Relaxed structures from a DFT study of the gas-phase protolysis WCl5 + CH3OH → W(CH3O)Cl4 + HCl

They can include metastable forms and fragments. Learned potentials proposed many of the starting structures.

A free molecule (1 C, 4 Cl, 3 H, 1 O and 1 W atoms, doublet), relaxed in ωB97X-D3(BJ):
10
pbc="F F F"
W 0.944 -0.595 0.613
C -1.304 0.973 -0.799
H -1.592 0.061 -1.345
H -2.128 1.322 -0.162
H -0.996 1.765 -1.495
O -0.196 0.659 0.037
Cl 2.074 0.83 2.035
Cl -0.085 -2.159 -0.768
Cl 2.873 -0.966 -0.498
Cl 0.409 -1.89 2.382

The reactants' complex (1 C, 5 Cl, 4 H, 1 O and 1 W atoms, doublet), relaxed in ωB97X-D3(BJ):
12
pbc="F F F"
W 0.4 0.878 1.035
Cl 1.523 1.777 -0.775
Cl 1.571 2.074 2.525
Cl -0.877 -0.202 2.66
Cl -1.3 2.337 0.693
Cl 1.798 -0.934 0.993
C -0.336 -1.032 -1.535
H 0.194 -0.268 -2.113
H 0.348 -1.857 -1.289
H -1.212 -1.394 -2.091
O -0.791 -0.389 -0.326
H -1.317 -0.99 0.224
